Relaxed crystal structures

HfTi3C4 (Pm-3m), relaxed in r2SCAN:
{"group": "Pm-3m", "cell": {"a": 4.419}, "sites": [["Hf", "1a", 0, 0, 0], ["Ti", "3c", 0, 0.5, 0.5], ["C", "1b", 0.5, 0.5, 0.5], ["C", "3d", 0.5, 0, 0]]}

HfTi3C4 (Pm-3m), relaxed in PBEsol:
{"group": "Pm-3m", "cell": {"a": 4.385}, "sites": [["Hf", "1a", 0, 0, 0], ["Ti", "3c", 0, 0.5, 0.5], ["C", "1b", 0.5, 0.5, 0.5], ["C", "3d", 0.5, 0, 0]]}

Ti3AlC4 (Pm-3m), relaxed in r2SCAN:
{"group": "Pm-3m", "cell": {"a": 4.314}, "sites": [["Ti", "3c", 0, 0.5, 0.5], ["Al", "1a", 0, 0, 0], ["C", "1b", 0.5, 0.5, 0.5], ["C", "3d", 0.5, 0, 0]]}

Ti3GaC (Pm-3m), relaxed in r2SCAN:
{"group": "Pm-3m", "cell": {"a": 4.146}, "sites": [["Ti", "3c", 0, 0.5, 0.5], ["Ga", "1a", 0, 0, 0], ["C", "1b", 0.5, 0.5, 0.5]]}

Ti3TlC (Pm-3m), relaxed in r2SCAN:
{"group": "Pm-3m", "cell": {"a": 4.242}, "sites": [["Ti", "3c", 0, 0.5, 0.5], ["Tl", "1a", 0, 0, 0], ["C", "1b", 0.5, 0.5, 0.5]]}
